Relaxed surfaces of Fe2RhBO6 (P21/c)

Miller indices refer to the conventional cell with roughly a = 8.6 Å, b = 4.5 Å, c = 10.1 Å, beta = 90.1°. A slab's termination, or an adsorbate's site, needn't be the most stable one. Unless it was free, the lattice is the bulk crystal's, which may come from another functional.

A (001) slab with O added as an adsorbate (B16Fe32O97Rh16, net moment 2 μB), relaxed in r2SCAN+U with the first 56 atoms held:
161
Lattice="8.968 0 0 0 17.1207 0 0 0 23.8084" pbc="T T F"
O 5.535 13.553 5.95
O 1.052 4.993 5.95
O 5.536 4.993 5.95
O 1.197 7.989 5.966
O 5.69 7.989 5.965
O 1.053 13.553 5.95
O 1.203 16.549 5.966
O 5.684 16.549 5.966
O 1.217 2.214 6.509
O 5.702 2.214 6.509
O 1.219 10.775 6.509
O 5.7 10.774 6.508
Fe 1.92 6.439 6.582
Fe 6.408 6.436 6.582
Fe 1.923 14.998 6.583
Fe 6.405 14.998 6.582
Fe 0.165 0.551 6.892
Fe 4.648 0.553 6.893
Fe 0.162 9.114 6.894
Fe 4.65 9.11 6.892
Rh 0.03 3.765 6.981
Rh 4.513 3.765 6.981
Rh 0.03 12.326 6.981
Rh 4.513 12.325 6.981
O 3.433 5.363 7.687
O 7.917 5.364 7.688
O 3.433 13.924 7.688
O 7.917 13.924 7.686
B 1.881 2.178 7.811
O 3.306 2.18 7.842
B 6.365 2.179 7.812
O 7.79 2.181 7.844
O 3.511 7.725 7.798
O 7.996 7.726 7.803
B 1.881 10.739 7.812
O 3.306 10.741 7.845
B 6.364 10.738 7.811
O 7.79 10.739 7.841
O 3.512 16.286 7.802
O 7.996 16.286 7.8
O 1.049 6.493 8.422
B 4.091 6.512 8.412
O 5.533 6.493 8.421
B 8.575 6.513 8.414
O 1.049 15.053 8.422
B 4.091 15.073 8.414
O 5.533 15.054 8.422
B 8.575 15.073 8.413
O 1.249 1.009 8.532
O 5.733 1.01 8.533
O 1.249 9.57 8.533
O 5.733 9.569 8.532
O 5.649 11.932 8.55
O 1.165 3.372 8.55
O 5.649 3.372 8.55
O 1.164 11.933 8.551
Rh 2.199 4.961 9.301
Rh 6.683 4.962 9.301
Fe 6.718 8.084 9.348
Rh 2.199 13.523 9.307
Rh 6.682 13.523 9.295
Fe 2.232 8.083 9.352
Fe 2.228 16.639 9.36
Fe 6.719 16.647 9.352
Fe 4.312 2.184 9.763
Fe 8.799 2.189 9.762
O 7.976 6.449 9.808
O 3.491 6.45 9.806
Fe 4.308 10.747 9.758
Fe 8.8 10.752 9.761
O 3.493 15.01 9.809
O 7.974 15.01 9.805
O 3.303 3.672 10.298
O 7.788 3.675 10.3
O 3.294 12.229 10.311
O 7.79 12.238 10.288
O 3.294 0.741 10.377
O 7.785 0.745 10.373
O 3.292 9.304 10.372
O 7.785 9.305 10.367
O 1.181 7.821 10.938
O 5.67 7.814 10.934
O 5.675 16.377 10.941
O 1.181 4.889 11.01
O 5.664 4.889 11.01
O 5.658 13.444 10.998
O 1.184 13.456 11.019
O 1.184 16.361 10.953
O 0.994 2.111 11.505
O 5.479 2.113 11.501
Fe 0.169 6.374 11.547
Fe 4.652 6.373 11.546
O 0.988 10.687 11.514
O 5.466 10.656 11.485
Fe 0.141 14.917 11.554
Fe 4.662 14.932 11.557
Fe 6.734 9.04 11.946
Fe 2.248 0.468 11.963
Fe 6.742 0.472 11.962
Rh 2.285 3.601 12.008
Rh 6.769 3.603 12.008
Fe 2.244 9.043 11.959
Rh 2.281 12.17 12.02
Rh 6.76 12.158 11.988
O 3.317 5.194 12.757
O 7.8 5.197 12.761
O 3.232 7.557 12.778
O 7.716 7.56 12.778
O 7.799 13.749 12.755
O 3.33 13.752 12.776
O 3.239 16.115 12.794
O 7.742 16.113 12.778
B 0.394 2.057 12.898
O 3.437 2.069 12.886
B 4.878 2.051 12.893
O 7.921 2.073 12.889
B 0.384 10.618 12.903
O 3.423 10.621 12.882
B 4.861 10.608 12.876
O 7.915 10.627 12.878
O 0.977 0.847 13.518
O 5.464 0.842 13.506
O 1.175 6.389 13.465
B 2.6 6.387 13.496
O 5.66 6.389 13.468
B 7.085 6.391 13.499
O 0.971 9.409 13.515
O 5.456 9.404 13.511
O 1.202 14.935 13.524
B 2.632 14.945 13.53
O 5.684 14.941 13.463
B 7.115 14.905 13.468
O 1.05 3.207 13.622
O 5.534 3.203 13.621
O 1.042 11.774 13.645
O 5.518 11.756 13.579
Rh 4.452 4.8 14.327
Rh 8.938 4.805 14.329
Rh 4.493 13.354 14.321
Fe 4.318 8.006 14.417
Fe 8.802 8.021 14.414
Fe 4.342 16.581 14.427
Fe 8.809 16.594 14.417
Rh 0.036 13.39 14.481
Fe 2.567 2.127 14.727
Fe 7.041 2.135 14.726
Fe 2.57 10.682 14.744
Fe 6.99 10.666 14.684
O 3.261 6.349 14.8
O 7.75 6.36 14.802
O 3.327 14.915 14.815
O 7.773 14.918 14.807
O 3.295 0.583 15.346
O 7.754 0.579 15.342
O 7.777 9.165 15.335
O 3.517 12.09 15.346
O 7.708 12.215 15.25
O 3.432 3.575 15.36
O 7.915 3.576 15.358
O 3.286 9.126 15.351
O 1.035 13.452 15.903

A (001) slab with O2H added as an adsorbate (B16Fe32HO98Rh16, net moment 3 μB), relaxed in r2SCAN+U with the first 56 atoms held:
163
Lattice="8.968 0 0 0 17.1207 0 0 0 23.8084" pbc="T T F"
O 5.535 13.553 5.95
O 1.052 4.993 5.95
O 5.536 4.993 5.95
O 1.197 7.989 5.966
O 5.69 7.989 5.965
O 1.053 13.553 5.95
O 1.203 16.549 5.966
O 5.684 16.549 5.966
O 1.217 2.214 6.509
O 5.702 2.214 6.509
O 1.219 10.775 6.509
O 5.7 10.774 6.508
Fe 1.92 6.439 6.582
Fe 6.408 6.436 6.582
Fe 1.923 14.998 6.583
Fe 6.405 14.998 6.582
Fe 0.165 0.551 6.892
Fe 4.648 0.553 6.893
Fe 0.162 9.114 6.894
Fe 4.65 9.11 6.892
Rh 0.03 3.765 6.981
Rh 4.513 3.765 6.981
Rh 0.03 12.326 6.981
Rh 4.513 12.325 6.981
O 3.433 5.363 7.687
O 7.917 5.364 7.688
O 3.433 13.924 7.688
O 7.917 13.924 7.686
B 1.881 2.178 7.811
O 3.306 2.18 7.842
B 6.365 2.179 7.812
O 7.79 2.181 7.844
O 3.511 7.725 7.798
O 7.996 7.726 7.803
B 1.881 10.739 7.812
O 3.306 10.741 7.845
B 6.364 10.738 7.811
O 7.79 10.739 7.841
O 3.512 16.286 7.802
O 7.996 16.286 7.8
O 1.049 6.493 8.422
B 4.091 6.512 8.412
O 5.533 6.493 8.421
B 8.575 6.513 8.414
O 1.049 15.053 8.422
B 4.091 15.073 8.414
O 5.533 15.054 8.422
B 8.575 15.073 8.413
O 1.249 1.009 8.532
O 5.733 1.01 8.533
O 1.249 9.57 8.533
O 5.733 9.569 8.532
O 5.649 11.932 8.55
O 1.165 3.372 8.55
O 5.649 3.372 8.55
O 1.164 11.933 8.551
Rh 2.196 4.963 9.311
Rh 6.681 4.961 9.292
Fe 6.713 8.087 9.347
Rh 2.202 13.52 9.304
Rh 6.686 13.521 9.302
Fe 2.233 8.083 9.356
Fe 2.232 16.642 9.356
Fe 6.719 16.646 9.352
Fe 4.3 2.19 9.763
Fe 8.805 2.19 9.766
O 7.971 6.45 9.8
O 3.492 6.451 9.807
Fe 4.32 10.747 9.766
Fe 8.808 10.75 9.764
O 3.493 15.009 9.809
O 7.977 15.01 9.807
O 3.284 3.669 10.324
O 7.792 3.678 10.283
O 3.31 12.233 10.3
O 7.796 12.235 10.297
O 3.286 0.747 10.377
O 7.785 0.746 10.376
O 3.3 9.303 10.372
O 7.794 9.303 10.356
O 5.659 7.831 10.926
O 1.18 16.376 10.94
O 5.671 16.373 10.938
O 1.179 4.906 11.029
O 5.655 4.884 10.995
O 1.198 7.803 10.952
O 1.187 13.44 11.016
O 5.672 13.446 11.015
O 0.989 2.135 11.529
O 5.465 2.094 11.484
Fe 0.122 6.375 11.524
Fe 4.661 6.379 11.543
O 1.011 10.654 11.515
O 5.49 10.668 11.502
Fe 0.173 14.926 11.554
Fe 4.656 14.929 11.552
Fe 6.767 9.027 11.95
Fe 2.236 0.479 11.967
Fe 6.732 0.478 11.955
Rh 2.271 3.618 12.038
Rh 6.763 3.597 11.982
Fe 2.262 9.031 11.961
Rh 2.294 12.154 12.013
Rh 6.779 12.159 12.009
O 7.749 7.517 12.675
O 3.314 5.209 12.791
O 7.792 5.174 12.757
O 3.256 7.565 12.805
O 3.321 13.749 12.76
O 7.804 13.753 12.766
O 3.23 16.112 12.78
O 7.713 16.118 12.787
B 4.861 2.05 12.874
B 0.391 2.057 12.925
O 3.422 2.069 12.886
O 7.916 2.08 12.892
B 0.409 10.602 12.91
O 3.457 10.615 12.894
B 4.9 10.617 12.898
O 7.938 10.615 12.878
O 5.681 6.403 13.441
B 7.116 6.389 13.423
O 0.957 0.827 13.506
O 5.452 0.85 13.516
O 1.196 6.427 13.537
B 2.634 6.407 13.53
O 5.512 9.411 13.521
O 1.175 14.936 13.47
B 2.6 14.94 13.501
O 5.661 14.942 13.475
B 7.086 14.947 13.507
O 5.526 3.206 13.568
O 1.007 9.411 13.555
O 1.057 11.764 13.62
O 5.548 11.764 13.619
O 1.047 3.194 13.692
Rh 4.515 4.795 14.316
Rh 4.455 13.349 14.328
Rh 8.938 13.349 14.331
Rh 8.95 4.857 14.445
Fe 4.393 8.025 14.409
Fe 8.912 7.955 14.394
Fe 4.306 16.571 14.42
Fe 8.794 16.583 14.423
Fe 7.003 2.14 14.692
Fe 2.571 10.646 14.735
Fe 7.097 10.616 14.711
Fe 2.599 2.157 14.754
O 3.336 6.365 14.831
O 7.773 6.443 14.763
O 3.264 14.902 14.803
O 7.754 14.914 14.808
O 7.671 3.724 15.247
O 3.263 0.569 15.344
O 7.778 0.631 15.334
O 7.916 9.063 15.295
O 3.428 12.111 15.344
O 7.918 12.094 15.341
O 3.614 3.508 15.374
O 3.353 9.121 15.362
O 1.154 4.892 15.91
H 2.168 6.398 16.128
O 1.252 6.186 16.446

A (001) slab with O2H added as an adsorbate (B16Fe32HO98Rh16, net moment 3 μB), relaxed in r2SCAN+U with the first 56 atoms held:
163
Lattice="8.968 0 0 0 17.1207 0 0 0 23.8084" pbc="T T F"
O 5.535 13.553 5.95
O 1.052 4.993 5.95
O 5.536 4.993 5.95
O 1.197 7.989 5.966
O 5.69 7.989 5.965
O 1.053 13.553 5.95
O 1.203 16.549 5.966
O 5.684 16.549 5.966
O 1.217 2.214 6.509
O 5.702 2.214 6.509
O 1.219 10.775 6.509
O 5.7 10.774 6.508
Fe 1.92 6.439 6.582
Fe 6.408 6.436 6.582
Fe 1.923 14.998 6.583
Fe 6.405 14.998 6.582
Fe 0.165 0.551 6.892
Fe 4.648 0.553 6.893
Fe 0.162 9.114 6.894
Fe 4.65 9.11 6.892
Rh 0.03 3.765 6.981
Rh 4.513 3.765 6.981
Rh 0.03 12.326 6.981
Rh 4.513 12.325 6.981
O 3.433 5.363 7.687
O 7.917 5.364 7.688
O 3.433 13.924 7.688
O 7.917 13.924 7.686
B 1.881 2.178 7.811
O 3.306 2.18 7.842
B 6.365 2.179 7.812
O 7.79 2.181 7.844
O 3.511 7.725 7.798
O 7.996 7.726 7.803
B 1.881 10.739 7.812
O 3.306 10.741 7.845
B 6.364 10.738 7.811
O 7.79 10.739 7.841
O 3.512 16.286 7.802
O 7.996 16.286 7.8
O 1.049 6.493 8.422
B 4.091 6.512 8.412
O 5.533 6.493 8.421
B 8.575 6.513 8.414
O 1.049 15.053 8.422
B 4.091 15.073 8.414
O 5.533 15.054 8.422
B 8.575 15.073 8.413
O 1.249 1.009 8.532
O 5.733 1.01 8.533
O 1.249 9.57 8.533
O 5.733 9.569 8.532
O 5.649 11.932 8.55
O 1.165 3.372 8.55
O 5.649 3.372 8.55
O 1.164 11.933 8.551
Rh 2.197 4.965 9.309
Rh 6.68 4.962 9.293
Fe 6.712 8.089 9.348
Rh 2.201 13.521 9.304
Rh 6.686 13.519 9.301
Fe 6.715 16.642 9.349
Fe 2.234 8.084 9.356
Fe 2.234 16.643 9.359
Fe 4.298 2.191 9.761
Fe 8.796 2.185 9.757
O 3.493 6.451 9.808
O 7.971 6.45 9.801
Fe 4.322 10.749 9.769
Fe 8.809 10.747 9.764
O 3.493 15.009 9.809
O 7.976 15.009 9.807
O 3.29 3.676 10.323
O 7.79 3.676 10.282
O 3.309 12.234 10.303
O 7.795 12.231 10.295
O 7.775 0.745 10.376
O 3.284 0.752 10.38
O 3.305 9.303 10.372
O 7.794 9.299 10.362
O 5.659 7.831 10.929
O 1.181 16.376 10.94
O 5.659 16.374 10.934
O 1.18 4.913 11.024
O 5.66 4.892 10.999
O 1.204 7.804 10.954
O 1.186 13.442 11.017
O 5.671 13.441 11.011
O 0.979 2.134 11.507
O 5.449 2.094 11.491
Fe 0.126 6.378 11.519
O 1.016 10.656 11.513
O 5.491 10.665 11.508
Fe 0.171 14.928 11.55
Fe 4.659 6.381 11.552
Fe 4.66 14.924 11.561
Fe 2.232 0.49 11.97
Fe 6.713 0.474 11.951
Rh 2.265 3.618 12.03
Rh 6.759 3.593 11.981
Fe 2.274 9.029 11.965
Fe 6.764 9.021 11.956
Rh 2.294 12.157 12.016
Rh 6.779 12.157 12.008
O 7.756 7.508 12.681
O 3.318 5.2 12.8
O 7.808 5.164 12.772
O 3.258 7.562 12.812
O 7.807 13.749 12.758
O 3.313 13.762 12.767
O 3.216 16.128 12.793
O 7.702 16.114 12.779
B 0.371 2.036 12.893
O 3.398 2.085 12.911
B 4.836 2.062 12.884
O 7.896 2.065 12.873
B 0.412 10.598 12.905
O 3.458 10.621 12.898
B 4.901 10.621 12.906
O 7.941 10.612 12.874
O 5.701 6.409 13.441
B 7.132 6.388 13.438
O 0.926 0.817 13.476
O 5.427 0.858 13.534
O 1.012 9.402 13.541
O 5.514 9.416 13.536
O 1.169 14.939 13.482
B 2.595 14.95 13.509
O 5.657 14.931 13.455
B 7.078 14.94 13.496
O 1.023 3.192 13.645
O 5.524 3.208 13.558
O 1.206 6.413 13.571
B 2.647 6.4 13.56
O 1.057 11.758 13.623
O 5.547 11.774 13.619
Rh 4.547 4.813 14.311
Rh 8.93 13.342 14.331
Rh 4.458 13.364 14.329
Rh 8.944 4.794 14.417
Fe 8.939 7.949 14.369
Fe 4.372 8.026 14.435
Fe 4.242 16.624 14.443
Fe 8.791 16.571 14.409
Fe 6.972 2.095 14.672
Fe 7.1 10.599 14.706
Fe 2.577 10.672 14.739
Fe 2.551 2.254 14.828
O 3.359 6.363 14.836
O 7.806 6.421 14.774
O 3.267 14.923 14.811
O 7.742 14.905 14.801
O 7.622 3.697 15.21
O 7.769 0.609 15.33
O 7.939 9.048 15.276
O 7.914 12.081 15.34
O 3.2 0.628 15.366
O 3.699 3.529 15.407
O 3.351 9.152 15.371
O 3.426 12.138 15.357
O 1.042 4.687 15.973
O 1.213 3.309 16.38
H 1.883 3.45 17.072

A (001) slab with O2H added as an adsorbate (B16Fe32HO98Rh16, net moment 1 μB), relaxed in r2SCAN+U with the first 56 atoms held:
163
Lattice="8.968 0 0 0 17.1207 0 0 0 23.8084" pbc="T T F"
O 5.535 13.553 5.95
O 1.052 4.993 5.95
O 5.536 4.993 5.95
O 1.197 7.989 5.966
O 5.69 7.989 5.965
O 1.053 13.553 5.95
O 1.203 16.549 5.966
O 5.684 16.549 5.966
O 1.217 2.214 6.509
O 5.702 2.214 6.509
O 1.219 10.775 6.509
O 5.7 10.774 6.508
Fe 1.92 6.439 6.582
Fe 6.408 6.436 6.582
Fe 1.923 14.998 6.583
Fe 6.405 14.998 6.582
Fe 0.165 0.551 6.892
Fe 4.648 0.553 6.893
Fe 0.162 9.114 6.894
Fe 4.65 9.11 6.892
Rh 0.03 3.765 6.981
Rh 4.513 3.765 6.981
Rh 0.03 12.326 6.981
Rh 4.513 12.325 6.981
O 3.433 5.363 7.687
O 7.917 5.364 7.688
O 3.433 13.924 7.688
O 7.917 13.924 7.686
B 1.881 2.178 7.811
O 3.306 2.18 7.842
B 6.365 2.179 7.812
O 7.79 2.181 7.844
O 3.511 7.725 7.798
O 7.996 7.726 7.803
B 1.881 10.739 7.812
O 3.306 10.741 7.845
B 6.364 10.738 7.811
O 7.79 10.739 7.841
O 3.512 16.286 7.802
O 7.996 16.286 7.8
O 1.049 6.493 8.422
B 4.091 6.512 8.412
O 5.533 6.493 8.421
B 8.575 6.513 8.414
O 1.049 15.053 8.422
B 4.091 15.073 8.414
O 5.533 15.054 8.422
B 8.575 15.073 8.413
O 1.249 1.009 8.532
O 5.733 1.01 8.533
O 1.249 9.57 8.533
O 5.733 9.569 8.532
O 5.649 11.932 8.55
O 1.165 3.372 8.55
O 5.649 3.372 8.55
O 1.164 11.933 8.551
Rh 2.196 4.962 9.305
Rh 6.681 4.961 9.291
Rh 2.2 13.52 9.303
Rh 6.684 13.521 9.303
Fe 6.719 16.645 9.349
Fe 2.232 8.084 9.355
Fe 6.722 8.091 9.353
Fe 2.232 16.643 9.355
Fe 4.304 2.188 9.759
Fe 8.805 2.189 9.763
O 7.972 6.449 9.804
O 3.491 6.451 9.805
Fe 4.316 10.745 9.769
Fe 8.802 10.751 9.766
O 3.492 15.01 9.809
O 7.976 15.011 9.807
O 3.284 3.664 10.309
O 7.786 3.672 10.28
O 3.304 12.232 10.304
O 7.789 12.235 10.303
O 3.289 0.745 10.377
O 7.785 0.745 10.375
O 3.295 9.304 10.377
O 7.789 9.307 10.374
O 1.181 7.809 10.938
O 5.68 7.822 10.938
O 1.181 16.379 10.941
O 5.67 16.373 10.937
O 1.178 4.895 11.018
O 5.646 4.869 10.983
O 1.182 13.446 11.014
O 5.668 13.447 11.014
O 0.989 2.13 11.529
O 5.467 2.092 11.491
Fe 0.143 6.371 11.546
Fe 4.658 6.375 11.532
O 0.993 10.667 11.514
O 5.485 10.67 11.508
Fe 0.17 14.93 11.55
Fe 4.653 14.929 11.55
Fe 6.73 0.478 11.949
Fe 2.239 0.482 11.965
Rh 2.281 3.612 12.024
Rh 6.761 3.595 11.977
Fe 2.236 9.034 11.961
Fe 6.761 9.025 11.972
Rh 2.285 12.158 12.014
Rh 6.772 12.16 12.015
O 7.783 5.178 12.726
O 3.324 5.194 12.758
O 7.755 7.545 12.778
O 3.223 7.556 12.775
O 3.317 13.754 12.762
O 7.801 13.758 12.768
O 3.231 16.118 12.782
O 7.715 16.124 12.786
B 4.869 2.048 12.882
B 0.4 2.069 12.925
O 3.432 2.068 12.889
O 7.924 2.091 12.894
B 0.395 10.6 12.913
O 3.443 10.626 12.891
B 4.886 10.612 12.899
O 7.921 10.623 12.896
O 5.65 6.388 13.399
B 7.079 6.368 13.436
O 0.966 0.842 13.518
O 5.464 0.85 13.521
O 1.184 6.371 13.484
B 2.62 6.383 13.502
O 0.976 9.393 13.53
O 5.476 9.402 13.518
O 1.174 14.946 13.472
B 2.6 14.947 13.502
O 5.661 14.948 13.474
B 7.086 14.951 13.505
O 5.532 3.203 13.587
O 1.049 11.76 13.629
O 5.539 11.761 13.627
O 1.067 3.211 13.683
Rh 4.487 4.806 14.307
Rh 4.453 13.357 14.33
Rh 8.937 13.358 14.335
Rh 8.939 4.875 14.43
Fe 4.325 8.026 14.404
Fe 4.311 16.573 14.421
Fe 8.798 16.586 14.416
Fe 8.87 7.952 14.518
Fe 7.013 2.136 14.682
Fe 2.594 2.153 14.746
Fe 2.564 10.682 14.726
Fe 7.063 10.655 14.736
O 7.659 6.346 14.778
O 3.32 6.361 14.787
O 3.264 14.91 14.804
O 7.754 14.924 14.808
O 7.779 0.631 15.335
O 7.748 3.69 15.263
O 3.297 9.142 15.35
O 3.281 0.579 15.351
O 3.545 3.548 15.37
O 7.799 9.114 15.375
O 3.43 12.131 15.362
O 7.915 12.12 15.358
O 1.068 5.252 15.939
O 0.824 6.642 16.297
H 0.075 6.552 16.91

A (001) slab with O2H added as an adsorbate (B16Fe32HO98Rh16, net moment 1 μB), relaxed in r2SCAN+U with the first 56 atoms held:
163
Lattice="8.968 0 0 0 17.1207 0 0 0 23.8084" pbc="T T F"
O 5.535 13.553 5.95
O 1.052 4.993 5.95
O 5.536 4.993 5.95
O 1.197 7.989 5.966
O 5.69 7.989 5.965
O 1.053 13.553 5.95
O 1.203 16.549 5.966
O 5.684 16.549 5.966
O 1.217 2.214 6.509
O 5.702 2.214 6.509
O 1.219 10.775 6.509
O 5.7 10.774 6.508
Fe 1.92 6.439 6.582
Fe 6.408 6.436 6.582
Fe 1.923 14.998 6.583
Fe 6.405 14.998 6.582
Fe 0.165 0.551 6.892
Fe 4.648 0.553 6.893
Fe 0.162 9.114 6.894
Fe 4.65 9.11 6.892
Rh 0.03 3.765 6.981
Rh 4.513 3.765 6.981
Rh 0.03 12.326 6.981
Rh 4.513 12.325 6.981
O 3.433 5.363 7.687
O 7.917 5.364 7.688
O 3.433 13.924 7.688
O 7.917 13.924 7.686
B 1.881 2.178 7.811
O 3.306 2.18 7.842
B 6.365 2.179 7.812
O 7.79 2.181 7.844
O 3.511 7.725 7.798
O 7.996 7.726 7.803
B 1.881 10.739 7.812
O 3.306 10.741 7.845
B 6.364 10.738 7.811
O 7.79 10.739 7.841
O 3.512 16.286 7.802
O 7.996 16.286 7.8
O 1.049 6.493 8.422
B 4.091 6.512 8.412
O 5.533 6.493 8.421
B 8.575 6.513 8.414
O 1.049 15.053 8.422
B 4.091 15.073 8.414
O 5.533 15.054 8.422
B 8.575 15.073 8.413
O 1.249 1.009 8.532
O 5.733 1.01 8.533
O 1.249 9.57 8.533
O 5.733 9.569 8.532
O 5.649 11.932 8.55
O 1.165 3.372 8.55
O 5.649 3.372 8.55
O 1.164 11.933 8.551
Rh 2.196 4.961 9.305
Rh 6.681 4.962 9.291
Rh 2.2 13.52 9.304
Rh 6.684 13.522 9.302
Fe 2.231 8.083 9.355
Fe 6.723 8.09 9.353
Fe 2.231 16.642 9.355
Fe 6.719 16.645 9.351
Fe 4.304 2.186 9.759
Fe 8.804 2.191 9.764
O 7.973 6.449 9.804
O 3.491 6.451 9.805
Fe 4.315 10.744 9.767
Fe 8.803 10.752 9.765
O 3.492 15.01 9.809
O 7.976 15.01 9.807
O 3.284 3.663 10.309
O 7.783 3.671 10.282
O 3.302 12.231 10.304
O 7.791 12.236 10.302
O 3.287 0.744 10.377
O 7.785 0.746 10.374
O 3.293 9.304 10.378
O 7.792 9.308 10.372
O 1.18 7.808 10.938
O 5.684 7.824 10.941
O 1.179 16.379 10.941
O 5.672 16.374 10.939
O 1.175 4.89 11.013
O 5.647 4.874 10.985
O 1.182 13.445 11.015
O 5.668 13.449 11.014
O 0.987 2.132 11.527
O 5.461 2.089 11.489
Fe 4.662 6.377 11.527
O 0.993 10.664 11.518
O 5.486 10.673 11.503
Fe 0.143 6.369 11.553
Fe 0.17 14.93 11.551
Fe 4.653 14.932 11.551
Fe 2.236 0.482 11.965
Fe 6.732 0.482 11.951
Rh 2.278 3.611 12.023
Rh 6.755 3.595 11.979
Fe 2.231 9.032 11.961
Fe 6.77 9.028 11.972
Rh 2.284 12.156 12.015
Rh 6.773 12.163 12.013
O 7.773 5.175 12.737
O 3.333 5.191 12.761
O 3.235 7.548 12.764
O 7.757 7.549 12.782
O 3.317 13.751 12.762
O 7.801 13.761 12.768
O 3.231 16.116 12.781
O 7.713 16.126 12.789
B 4.862 2.049 12.88
B 0.393 2.071 12.924
O 3.425 2.065 12.887
O 7.919 2.086 12.893
B 0.394 10.601 12.918
O 3.443 10.623 12.889
B 4.886 10.615 12.891
O 7.922 10.627 12.898
O 5.652 6.399 13.421
B 7.084 6.377 13.447
O 0.965 0.845 13.517
O 5.459 0.852 13.523
O 1.194 6.359 13.452
B 2.623 6.375 13.475
O 0.976 9.394 13.54
O 5.476 9.405 13.51
O 1.175 14.947 13.469
B 2.6 14.945 13.501
O 5.659 14.947 13.478
B 7.085 14.954 13.507
O 5.521 3.207 13.578
O 1.05 11.761 13.632
O 5.539 11.762 13.623
O 1.057 3.215 13.68
Rh 4.492 4.795 14.314
Rh 4.452 13.353 14.33
Rh 8.938 13.363 14.335
Rh 8.938 4.885 14.426
Fe 4.353 8.026 14.377
Fe 4.308 16.573 14.421
Fe 8.8 16.59 14.42
Fe 8.856 7.961 14.55
Fe 2.584 2.149 14.745
Fe 7.004 2.129 14.69
Fe 2.561 10.663 14.723
Fe 7.059 10.676 14.737
O 3.302 6.365 14.793
O 7.68 6.363 14.787
O 3.262 14.906 14.804
O 7.755 14.926 14.809
O 3.267 0.573 15.346
O 7.791 0.636 15.346
O 7.711 3.716 15.261
O 3.279 9.098 15.336
O 3.555 3.531 15.371
O 7.78 9.134 15.371
O 3.435 12.109 15.351
O 7.914 12.135 15.364
O 1.062 5.192 15.933
H 2.064 6.735 15.931
O 1.104 6.614 16.168
